Relaxed structures from a DFT study of interstitial H near the interface of GeO2 on Ge(001)

They can include metastable forms and reference structures, such as a clean host or a free molecule. Learned potentials proposed many of the starting structures, and made any amorphous part.

A periodic cell (Ge124H7O63, net moment 1 μB), relaxed in r2SCAN:
194
Lattice="11.3532 0 0 0 11.3532 0 0.4811 -0.3806 28.5721" pbc="T T T"
H 4.338 9.279 0.048
O 5.002 4.835 0.101
O 5.774 0.586 0.581
O 3.149 2.846 0.805
O 8.569 8.242 0.776
H 11.133 5.442 1.01
Ge 7.2 1.379 1.31
Ge 2.02 7.446 1.288
Ge 9.752 9.485 1.303
Ge 1.955 1.669 1.418
Ge 4.271 4.038 1.504
Ge 10.171 4.373 1.526
Ge 3.853 9.177 1.475
Ge 7.445 7.125 1.648
Ge 0.184 8.412 2.65
Ge 8.595 11.2 2.642
Ge 0.173 2.764 2.746
Ge 2.939 5.645 2.742
Ge 3.037 11.197 2.675
Ge 5.905 2.802 2.824
Ge 5.728 8.367 2.844
Ge 8.734 5.612 3.017
Ge 4.469 1.267 4.137
Ge 10.063 1.278 4.077
Ge 1.514 9.907 4.127
Ge 1.544 4.21 4.185
Ge 7.179 9.87 4.162
Ge 7.252 4.186 4.305
Ge 4.393 6.922 4.266
Ge 10.208 7.06 4.258
Ge 3.015 2.74 5.523
Ge 2.957 8.451 5.55
Ge 8.701 2.706 5.586
Ge 8.671 8.47 5.563
Ge 0.105 11.272 5.58
Ge 5.835 11.268 5.635
Ge 0.197 5.601 5.673
Ge 5.811 5.561 5.705
Ge 1.565 1.347 6.959
Ge 7.261 1.327 7.024
Ge 10.098 4.153 7.017
Ge 1.604 7.045 7.038
Ge 7.27 7.039 7.009
Ge 4.4 9.83 7.007
Ge 10.059 9.863 7.034
Ge 4.389 4.121 7.057
Ge 2.977 -0.081 8.384
Ge 5.844 2.725 8.45
Ge 0.178 2.751 8.426
Ge 3.01 5.619 8.441
Ge 8.671 5.593 8.406
Ge 0.145 8.428 8.432
Ge 5.84 8.431 8.443
Ge 8.639 -0.085 8.455
Ge 4.396 1.304 9.836
Ge 10.081 1.334 9.827
Ge 1.577 4.208 9.835
Ge 7.259 4.186 9.831
Ge 10.078 6.999 9.849
Ge 1.594 9.844 9.82
Ge 4.45 7.004 9.885
Ge 7.233 9.849 9.899
Ge 11.486 -0.125 11.191
Ge 3.038 2.81 11.211
Ge 8.696 2.796 11.237
Ge 5.77 -0.101 11.306
Ge 5.858 5.556 11.296
Ge 11.494 5.587 11.271
Ge 8.675 8.411 11.293
Ge 3.021 8.454 11.275
Ge 1.44 1.478 12.447
Ge 7.22 1.394 12.588
Ge 1.603 7.004 12.639
Ge 4.44 4.147 12.744
Ge 10.078 4.193 12.726
Ge 7.262 6.972 12.717
Ge 10.148 9.822 12.688
Ge 4.432 9.795 12.808
H 2.285 0.573 13.602
Ge 8.637 -0.043 13.905
Ge 11.53 2.731 14.045
Ge 2.989 5.6 14.084
Ge 0.264 8.386 14.131
Ge 5.869 2.699 14.17
Ge 8.678 5.612 14.15
Ge 5.821 8.331 14.162
Ge 3.253 10.962 14.625
Ge 7.351 9.827 15.334
Ge 10.107 1.229 15.366
Ge 1.669 4.075 15.459
Ge 10.218 6.937 15.542
Ge 7.294 4.156 15.574
Ge 4.301 6.999 15.63
Ge 4.68 1.233 15.806
Ge 1.582 9.641 15.862
Ge 9.215 8.905 16.574
Ge 10.923 10.743 16.742
Ge 9.004 2.881 16.783
Ge 3.365 3.004 16.935
Ge 11.411 5.241 16.86
Ge 5.663 5.437 16.896
Ge 6.173 11.071 17.024
O 10.159 4.084 17.34
Ge 2.975 8.284 17.376
O 4.483 4.259 17.537
H 7.125 0.437 17.976
H 0.67 5.667 18.174
O 6.375 6.434 18.191
O 8.459 8.759 18.185
O 8.496 2.167 18.328
O 10.792 0.132 18.364
O 2.499 2.477 18.389
Ge 4.733 9.676 18.409
O 2.194 7.353 18.753
O 3.958 11.048 19.233
O 10.726 7.433 19.395
O 6.738 3.884 19.551
Ge 9.236 8.336 19.69
O 5.54 8.726 19.686
O 1.112 9.705 19.675
Ge 8.256 3.019 19.824
Ge 6.375 7.192 19.773
Ge 0.995 7.969 19.88
Ge 11.079 10.754 19.918
Ge 2.603 2.946 20.068
O 9.622 4.029 20.204
O 3.847 4.144 20.303
O 1.118 3.75 20.475
O 7.986 7.412 20.466
O 9.73 9.799 20.53
Ge 5.511 4.382 20.721
Ge 3.971 0.203 20.893
O 11.496 0.702 20.966
O 5.65 6.106 20.955
O 2.858 1.53 21.053
O 8.048 1.887 21.137
O 5.602 0.677 21.312
Ge 10.957 3.896 21.322
O 1.25 7.628 21.574
O 3.502 10.201 21.878
Ge 6.582 1.884 22.096
O 10.911 5.425 22.117
O 5.891 3.495 22.181
Ge 11.219 1.078 22.648
O 10.676 2.733 22.586
O 5.685 8.391 22.589
Ge 0.424 6.73 22.839
O 10.029 -0.021 23.241
Ge 4.418 9.483 23.172
O 3.374 2.837 23.571
O 10.434 7.561 23.645
O 1.267 0.96 23.689
O 7.002 1.493 23.727
O 7.698 6.412 23.74
Ge 6.111 7.17 23.8
O 1.693 6.247 23.949
H 3.9 3.542 23.968
O 4.667 6.137 23.994
O 3.221 8.624 24.109
O 5.02 10.821 24.127
Ge 6.557 0.081 24.644
Ge 2.089 2.225 24.576
Ge 9.231 6.726 24.638
Ge 3.185 6.942 24.58
O 7.919 10.333 24.645
Ge 9.517 -0.288 24.898
O 0.979 3.534 24.879
O 10.041 5.249 25.123
O 6.024 8.249 25.193
O 10.487 9.779 25.549
H 9.497 0.966 25.747
O 2.818 1.507 25.993
Ge 11.244 4.309 25.985
O 8.733 7.638 26.061
O 6.401 0.678 26.283
O 3.097 6.738 26.316
Ge 7.088 8.029 26.549
O 1.705 10.177 26.481
O 10.383 3.008 26.798
O 11.795 7.726 26.92
Ge 11.524 9.447 26.886
Ge 2.648 0.156 27.069
O 0.876 5.101 27.207
O 6.379 6.62 27.29
Ge 1.731 6.635 27.439
O 6.906 9.472 27.521
O 4.185 10.78 27.48
O 8.115 4.364 27.642
Ge 5.926 10.949 27.558
Ge 9.348 3.235 28.208
Ge 6.945 5.419 28.437
O 10.803 9.933 28.41
O 1.758 0.683 28.481
O 8.591 1.663 28.509

A periodic cell (Ge124H7O63, net moment 1 μB), relaxed in r2SCAN:
194
Lattice="11.3532 0 0 0 11.3532 0 0.4811 -0.3806 28.5721" pbc="T T T"
H 4.373 9.242 0.036
O 5.024 4.808 0.099
O 5.795 0.558 0.584
O 3.176 2.809 0.811
O 8.592 8.215 0.777
H 11.163 5.404 1.005
Ge 7.226 1.355 1.299
Ge 2.043 7.417 1.268
Ge 9.776 9.458 1.304
Ge 1.983 1.632 1.43
Ge 4.295 4.009 1.503
Ge 10.197 4.335 1.512
Ge 3.881 9.14 1.461
Ge 7.47 7.094 1.647
Ge 0.212 8.38 2.644
Ge 8.617 11.175 2.637
Ge 0.194 2.731 2.744
Ge 2.956 5.616 2.733
Ge 3.079 11.153 2.671
Ge 5.934 2.772 2.82
Ge 5.75 8.335 2.842
Ge 8.761 5.574 3.007
Ge 4.508 1.225 4.132
Ge 10.086 1.245 4.077
Ge 1.553 9.863 4.125
Ge 1.565 4.178 4.18
Ge 10.235 7.024 4.249
Ge 7.202 9.84 4.157
Ge 7.28 4.152 4.302
Ge 4.413 6.888 4.262
Ge 3.039 2.693 5.5
Ge 8.697 8.438 5.55
Ge 8.726 2.673 5.591
Ge 2.979 8.402 5.566
Ge 0.142 11.237 5.563
Ge 5.873 11.236 5.646
Ge 5.83 5.524 5.697
Ge 0.217 5.565 5.675
Ge 1.584 1.32 6.954
Ge 7.31 1.288 7.047
Ge 4.414 4.056 7.029
Ge 10.119 4.121 7.026
Ge 7.29 7.007 6.994
Ge 4.419 9.803 7.003
Ge 10.107 9.824 7.009
Ge 1.628 6.981 7.063
Ge 2.993 -0.106 8.38
Ge 0.199 2.718 8.439
Ge 5.866 2.692 8.447
Ge 3.027 5.506 8.439
Ge 8.686 5.567 8.404
Ge 0.164 8.393 8.434
Ge 5.861 8.398 8.424
Ge 8.735 11.236 8.455
Ge 4.403 1.287 9.832
Ge 7.28 4.154 9.829
Ge 4.468 6.92 9.82
Ge 1.602 9.826 9.817
Ge 7.302 9.815 9.838
Ge 10.151 1.303 9.887
Ge 1.595 4.124 9.898
Ge 10.096 6.965 9.853
Ge 5.858 -0.115 11.194
Ge 8.716 2.776 11.246
Ge 3.019 8.35 11.166
Ge 0.221 -0.142 11.295
Ge 3.034 2.703 11.317
Ge 5.867 5.531 11.282
Ge 11.506 5.561 11.289
Ge 8.685 8.383 11.286
Ge 4.595 9.621 12.497
Ge 7.203 1.39 12.578
Ge 4.426 4.162 12.737
Ge 7.275 6.937 12.708
Ge 1.592 7.019 12.65
Ge 10.13 9.807 12.687
Ge 1.599 1.293 12.755
Ge 10.097 4.165 12.752
H 3.683 10.505 13.615
Ge 8.627 -0.035 13.889
Ge 11.55 2.712 14.105
Ge 2.965 5.608 14.091
Ge 5.827 8.316 14.108
Ge 5.84 2.732 14.151
Ge 8.693 5.601 14.163
Ge 0.24 8.42 14.151
Ge 2.751 0.167 14.613
Ge 7.28 9.865 15.291
Ge 10.041 1.26 15.386
Ge 1.625 4.138 15.513
Ge 7.235 4.197 15.576
Ge 10.172 6.987 15.58
Ge 4.26 7.059 15.605
Ge 4.531 1.379 15.777
Ge 1.467 9.82 15.842
Ge 9.097 8.944 16.599
Ge 8.921 2.907 16.784
Ge 10.783 10.774 16.785
Ge 6.019 -0.222 16.904
Ge 11.342 5.284 16.909
Ge 5.635 5.529 16.904
Ge 3.35 3.155 16.999
O 10.099 4.095 17.323
Ge 2.939 8.436 17.304
O 4.442 4.42 17.632
H 6.968 0.573 17.8
O 6.425 6.491 18.177
O 8.357 8.834 18.222
O 8.43 2.176 18.329
H 0.572 5.638 18.257
O 10.704 0.173 18.403
O 2.506 2.543 18.431
Ge 4.702 9.741 18.408
O 2.086 7.465 18.599
O 3.956 -0.242 19.253
O 10.666 7.526 19.335
O 6.716 3.913 19.569
Ge 9.179 8.407 19.703
O 5.501 8.765 19.665
O 1.076 9.778 19.705
Ge 8.226 3.028 19.83
Ge 6.357 7.241 19.762
Ge 0.944 8.036 19.812
Ge 11.03 10.81 19.953
Ge 2.583 2.978 20.119
O 9.614 4.013 20.189
O 3.829 4.162 20.39
O 1.103 3.787 20.527
O 7.951 7.465 20.491
O 9.692 9.842 20.574
Ge 5.501 4.422 20.744
Ge 3.951 0.241 20.92
O 5.617 6.154 20.931
O 11.444 0.767 20.989
O 2.807 1.54 21.08
O 8.028 1.91 21.157
O 5.57 0.743 21.343
Ge 10.924 3.916 21.339
O 1.236 7.609 21.481
O 3.501 10.22 21.884
Ge 6.569 1.932 22.128
O 10.846 5.465 22.094
O 5.917 3.56 22.214
O 10.655 2.779 22.632
O 5.694 8.42 22.584
Ge 11.199 1.123 22.681
Ge 0.416 6.751 22.783
Ge 4.419 9.497 23.174
O 10.02 0.013 23.27
O 3.41 2.816 23.585
O 10.452 7.589 23.628
O 1.26 0.985 23.703
O 7.711 6.431 23.707
O 6.984 1.523 23.755
Ge 6.12 7.181 23.778
O 4.676 6.143 23.949
O 1.704 6.253 23.865
H 3.928 3.534 23.969
O 3.222 8.624 24.1
O 5.013 10.83 24.141
Ge 3.185 6.932 24.535
Ge 2.109 2.233 24.588
Ge 9.246 6.737 24.607
O 7.908 10.344 24.639
Ge 6.549 0.095 24.653
Ge 9.503 -0.281 24.922
O 1.025 3.566 24.881
O 10.055 5.255 25.087
O 6.024 8.233 25.19
O 10.474 9.781 25.56
H 9.473 0.96 25.786
O 2.825 1.512 26.01
Ge 11.246 4.314 25.965
O 8.742 7.629 26.04
O 6.4 0.675 26.297
O 3.089 6.689 26.266
Ge 7.097 8.011 26.538
O 1.704 10.19 26.456
O 10.388 3 26.763
O 0.465 7.726 26.886
Ge 11.535 9.444 26.878
Ge 2.66 0.148 27.071
O 0.849 5.106 27.209
O 6.397 6.601 27.288
Ge 1.74 6.623 27.413
O 6.92 9.456 27.509
O 4.192 10.756 27.48
O 8.135 4.346 27.634
Ge 5.933 10.928 27.561
Ge 9.369 3.212 28.189
Ge 6.964 5.397 28.432
O 10.829 9.91 28.414
O 1.776 0.654 28.493
O 8.61 1.64 28.493

A periodic cell (Ge124H7O63, net moment 1 μB), relaxed in r2SCAN:
194
Lattice="11.3532 0 0 0 11.3532 0 0.4811 -0.3806 28.5721" pbc="T T T"
H 4.344 9.25 0.042
O 4.999 4.81 0.098
O 5.78 0.559 0.583
O 3.155 2.805 0.811
O 8.569 8.208 0.775
H 11.139 5.403 1.01
Ge 7.21 1.351 1.304
Ge 2.024 7.413 1.273
Ge 9.754 9.45 1.301
Ge 1.959 1.629 1.425
Ge 4.275 4.006 1.503
Ge 10.175 4.335 1.519
Ge 3.856 9.14 1.468
Ge 7.445 7.089 1.649
Ge 0.188 8.372 2.643
Ge 8.598 11.166 2.639
Ge 0.173 2.726 2.745
Ge 2.937 5.61 2.737
Ge 3.045 11.152 2.679
Ge 5.912 2.767 2.821
Ge 5.727 8.332 2.844
Ge 8.736 5.572 3.014
Ge 4.479 1.224 4.134
Ge 10.065 1.238 4.079
Ge 1.519 9.855 4.133
Ge 1.547 4.17 4.183
Ge 7.18 9.835 4.159
Ge 7.255 4.146 4.308
Ge 4.392 6.883 4.266
Ge 10.213 7.02 4.253
Ge 3.019 2.693 5.514
Ge 8.704 2.666 5.592
Ge 2.955 8.397 5.569
Ge 8.673 8.431 5.554
Ge 0.11 11.23 5.578
Ge 5.841 11.229 5.642
Ge 5.809 5.522 5.704
Ge 0.196 5.556 5.673
Ge 1.566 1.307 6.957
Ge 7.27 1.286 7.038
Ge 4.393 4.065 7.047
Ge 10.101 4.112 7.025
Ge 7.272 7.001 7.004
Ge 4.398 9.792 7.009
Ge 10.062 9.819 7.029
Ge 1.604 6.974 7.061
Ge 0.18 2.705 8.433
Ge 8.673 5.558 8.407
Ge 0.142 8.384 8.432
Ge 5.839 8.387 8.435
Ge 2.978 11.238 8.386
Ge 5.851 2.695 8.456
Ge 3.008 5.522 8.458
Ge 8.661 11.23 8.463
Ge 4.392 1.284 9.835
Ge 7.271 4.155 9.843
Ge 1.587 9.806 9.813
Ge 10.098 1.294 9.853
Ge 1.58 4.113 9.89
Ge 4.454 6.927 9.856
Ge 10.078 6.957 9.858
Ge 7.235 9.815 9.883
Ge 8.715 2.77 11.249
Ge 3.022 8.384 11.21
Ge 11.522 11.2 11.227
Ge 5.777 -0.118 11.271
Ge 3.025 2.697 11.307
Ge 5.857 5.521 11.303
Ge 11.502 5.545 11.281
Ge 8.664 8.381 11.284
Ge 7.209 1.383 12.586
Ge 1.606 6.982 12.636
Ge 1.575 1.233 12.661
Ge 7.241 6.971 12.721
Ge 4.382 9.779 12.695
Ge 10.136 9.788 12.672
Ge 4.438 4.124 12.763
Ge 10.117 4.146 12.758
Ge 8.644 -0.045 13.879
Ge 0.244 2.666 14.1
Ge 3.002 5.6 14.097
Ge 11.584 8.349 14.118
Ge 5.787 8.386 14.13
Ge 2.843 11.061 14.096
Ge 5.943 2.769 14.188
Ge 8.703 5.624 14.159
H 3.814 0.667 15.198
Ge 7.339 9.851 15.308
Ge 10.057 1.251 15.37
Ge 1.708 4.08 15.503
Ge 7.303 4.238 15.606
Ge 10.214 6.931 15.574
Ge 4.3 7.058 15.614
Ge 1.519 9.737 15.724
Ge 4.956 1.543 16.077
Ge 9.187 8.911 16.567
Ge 10.875 10.764 16.714
Ge 8.982 2.912 16.794
Ge 11.425 5.24 16.892
Ge 5.684 5.566 16.932
Ge 3.449 3.195 17.065
Ge 6.262 11.089 17.076
Ge 2.974 8.437 17.278
O 10.212 4.037 17.354
O 4.418 4.56 17.69
H 7.281 0.28 18.069
H 0.655 5.661 18.223
O 6.496 6.517 18.196
O 8.424 8.83 18.182
O 10.82 0.167 18.334
O 8.464 2.187 18.331
Ge 4.73 9.749 18.413
O 2.539 2.59 18.456
O 2.127 7.492 18.599
O 3.965 -0.235 19.246
O 10.709 7.538 19.341
O 6.704 3.889 19.561
Ge 9.22 8.427 19.683
O 5.483 8.752 19.687
O 1.127 9.791 19.734
Ge 8.232 3.032 19.832
Ge 6.387 7.258 19.783
Ge 0.986 8.049 19.82
Ge 11.078 10.832 19.91
Ge 2.593 2.997 20.153
O 9.599 4.042 20.204
O 3.835 4.181 20.444
O 1.102 3.794 20.54
O 7.982 7.521 20.496
O 9.719 9.888 20.515
Ge 5.519 4.425 20.758
Ge 3.96 0.245 20.916
O 11.438 0.804 20.95
O 5.671 6.152 20.948
O 2.812 1.541 21.085
O 8.04 1.902 21.149
O 5.578 0.753 21.333
Ge 10.918 3.926 21.345
O 1.263 7.599 21.487
O 3.513 10.22 21.877
Ge 6.586 1.929 22.128
O 10.851 5.47 22.109
O 5.948 3.562 22.222
O 10.64 2.776 22.624
O 5.703 8.419 22.584
Ge 11.196 1.123 22.652
Ge 0.429 6.754 22.79
O 10.033 -0.006 23.239
Ge 4.427 9.497 23.17
O 3.401 2.827 23.586
O 10.465 7.594 23.636
O 1.259 0.986 23.672
O 7.721 6.437 23.71
O 7.004 1.514 23.752
Ge 6.128 7.184 23.782
O 1.713 6.252 23.874
H 3.912 3.545 23.98
O 4.684 6.146 23.957
O 3.23 8.627 24.097
O 5.024 10.833 24.131
Ge 3.193 6.938 24.543
Ge 2.097 2.227 24.577
Ge 9.255 6.743 24.613
O 7.921 10.34 24.631
Ge 6.561 0.088 24.651
Ge 9.518 -0.282 24.896
O 1.003 3.551 24.877
O 10.054 5.258 25.097
O 6.033 8.24 25.191
O 10.486 9.785 25.548
H 9.493 0.97 25.746
O 2.809 1.494 25.994
Ge 11.241 4.309 25.971
O 8.746 7.635 26.046
O 6.409 0.666 26.295
O 3.088 6.702 26.274
Ge 7.099 8.009 26.543
O 1.708 10.163 26.472
O 10.377 3.001 26.771
O 11.802 7.713 26.889
Ge 11.526 9.433 26.878
Ge 2.652 0.138 27.067
O 0.86 5.094 27.206
O 6.394 6.595 27.278
Ge 1.734 6.62 27.415
O 6.913 9.45 27.518
O 4.19 10.758 27.47
O 8.112 4.334 27.637
Ge 5.93 10.925 27.56
Ge 9.353 3.209 28.195
Ge 6.945 5.391 28.432
O 10.807 9.9 28.409
O 1.763 0.653 28.483
O 8.601 1.634 28.5

A periodic cell (Ge124H7O63, net moment 1 μB), relaxed in r2SCAN:
194
Lattice="11.3532 0 0 0 11.3532 0 0.4811 -0.3806 28.5721" pbc="T T T"
O 5.005 4.838 0.111
H 4.34 9.287 0.056
O 5.785 0.582 0.585
O 3.158 2.841 0.822
O 8.574 8.24 0.787
H 11.142 5.442 1.022
Ge 7.207 1.379 1.315
Ge 2.026 7.446 1.291
Ge 9.757 9.484 1.313
Ge 1.966 1.662 1.437
Ge 4.277 4.04 1.516
Ge 10.18 4.372 1.533
Ge 3.857 9.179 1.484
Ge 7.449 7.123 1.659
Ge 0.19 8.408 2.66
Ge 3.047 11.191 2.701
Ge 8.598 11.2 2.652
Ge 0.178 2.759 2.753
Ge 5.912 2.799 2.834
Ge 2.941 5.646 2.752
Ge 5.73 8.367 2.854
Ge 8.738 5.608 3.027
Ge 10.069 1.274 4.086
Ge 1.517 9.897 4.147
Ge 4.48 1.268 4.158
Ge 1.548 4.205 4.191
Ge 7.178 9.871 4.171
Ge 7.256 4.182 4.318
Ge 4.394 6.924 4.278
Ge 10.211 7.057 4.269
Ge 3.016 2.738 5.538
Ge 8.711 2.702 5.597
Ge 2.958 8.443 5.579
Ge 8.669 8.471 5.571
Ge 0.108 11.27 5.594
Ge 0.196 5.588 5.681
Ge 5.809 5.561 5.713
Ge 5.841 11.266 5.659
Ge 1.568 1.343 6.976
Ge 7.286 1.319 7.042
Ge 10.101 4.147 7.035
Ge 7.267 7.039 7.016
Ge 4.392 9.839 7.029
Ge 10.063 9.854 7.043
Ge 4.398 4.114 7.068
Ge 1.606 7.013 7.056
Ge 2.969 -0.073 8.421
Ge 8.667 5.594 8.416
Ge 0.145 8.41 8.433
Ge 8.661 -0.093 8.486
Ge 0.179 2.745 8.45
Ge 5.857 2.718 8.452
Ge 3.013 5.592 8.475
Ge 5.836 8.432 8.451
Ge 4.395 1.339 9.85
Ge 7.25 4.195 9.837
Ge 1.552 9.844 9.828
Ge 10.081 1.349 9.872
Ge 1.561 4.197 9.883
Ge 4.438 7.015 9.894
Ge 10.063 7.002 9.859
Ge 7.224 9.852 9.907
Ge 11.46 -0.133 11.242
Ge 5.755 -0.098 11.306
Ge 3.03 2.817 11.274
Ge 8.684 2.814 11.254
Ge 5.848 5.572 11.3
Ge 11.478 5.597 11.287
Ge 8.651 8.405 11.304
Ge 3.009 8.473 11.278
H 2.895 0.025 11.624
Ge 1.904 0.986 12.475
Ge 7.206 1.396 12.585
Ge 1.596 7.018 12.643
Ge 10.138 4.136 12.742
Ge 7.257 6.962 12.732
Ge 10.111 9.813 12.699
Ge 4.434 4.18 12.752
Ge 4.4 9.826 12.812
Ge 8.627 -0.028 13.915
Ge 0.303 2.608 13.99
Ge 2.971 5.613 14.102
Ge 0.247 8.402 14.133
Ge 5.85 2.717 14.156
Ge 8.707 5.584 14.168
Ge 5.812 8.344 14.168
Ge 3.039 -0.161 14.397
Ge 10.124 1.249 15.349
Ge 7.33 9.849 15.333
Ge 1.638 4.073 15.453
Ge 7.271 4.16 15.563
Ge 4.291 7.01 15.636
Ge 10.204 6.963 15.555
Ge 4.559 1.267 15.717
Ge 1.56 9.753 15.787
Ge 9.182 8.934 16.59
Ge 10.889 10.766 16.749
Ge 8.983 2.887 16.775
Ge 3.345 3.047 16.938
Ge 11.381 5.25 16.87
Ge 5.657 5.45 16.907
Ge 6.069 11.114 16.943
O 10.099 4.123 17.334
Ge 2.969 8.37 17.32
O 4.501 4.259 17.558
H 6.974 0.572 17.866
H 0.66 5.608 18.197
O 6.401 6.437 18.192
O 8.427 8.799 18.202
O 8.494 2.156 18.321
O 10.799 0.155 18.374
O 2.508 2.49 18.4
Ge 4.723 9.708 18.407
O 2.137 7.402 18.633
O 3.963 11.074 19.25
O 10.706 7.464 19.357
O 6.754 3.891 19.554
Ge 9.224 8.368 19.694
O 5.531 8.737 19.667
O 1.119 9.723 19.678
Ge 8.266 3.012 19.819
Ge 6.378 7.21 19.767
Ge 0.982 7.985 19.828
Ge 11.088 10.774 19.924
Ge 2.616 2.962 20.078
O 9.643 4.009 20.19
O 3.861 4.157 20.312
O 1.136 3.77 20.495
O 7.981 7.441 20.475
O 9.74 9.818 20.541
Ge 5.527 4.394 20.721
Ge 3.979 0.221 20.911
O 5.657 6.121 20.948
O 11.515 0.715 20.977
O 2.87 1.551 21.071
O 8.058 1.889 21.14
O 5.611 0.687 21.33
Ge 10.965 3.896 21.325
O 1.26 7.591 21.508
O 3.507 10.216 21.89
Ge 6.595 1.897 22.105
O 10.892 5.428 22.114
O 5.91 3.511 22.185
O 10.687 2.739 22.596
O 5.693 8.407 22.587
Ge 11.237 1.087 22.66
Ge 0.432 6.733 22.805
O 10.05 -0.017 23.249
Ge 4.428 9.495 23.18
O 3.397 2.842 23.595
O 10.454 7.571 23.627
O 1.286 0.971 23.7
O 7.011 1.508 23.737
O 7.713 6.427 23.724
Ge 6.123 7.18 23.792
O 1.709 6.254 23.908
H 3.919 3.551 23.991
O 4.68 6.144 23.981
O 3.23 8.63 24.111
O 5.03 10.83 24.138
Ge 6.568 0.092 24.649
Ge 2.103 2.235 24.592
Ge 9.248 6.738 24.622
Ge 3.193 6.943 24.564
O 7.928 10.343 24.64
Ge 9.526 -0.282 24.903
O 0.992 3.546 24.886
O 10.053 5.259 25.114
O 6.035 8.249 25.191
O 10.489 9.783 25.559
H 9.504 0.973 25.75
O 2.818 1.52 26.017
Ge 11.247 4.317 25.985
O 8.745 7.642 26.049
O 6.418 0.682 26.291
O 3.095 6.722 26.298
Ge 7.101 8.028 26.545
O 1.709 10.186 26.482
O 10.384 3.016 26.797
O 0.453 7.731 26.916
Ge 11.531 9.451 26.892
Ge 2.659 0.157 27.08
O 0.871 5.108 27.214
O 6.393 6.62 27.29
Ge 1.738 6.637 27.434
O 6.918 9.469 27.52
O 4.199 10.775 27.473
Ge 5.938 10.947 27.561
O 8.119 4.364 27.651
Ge 9.356 3.238 28.214
Ge 6.95 5.421 28.444
O 10.811 9.929 28.419
O 1.775 0.666 28.501
O 8.601 1.664 28.517
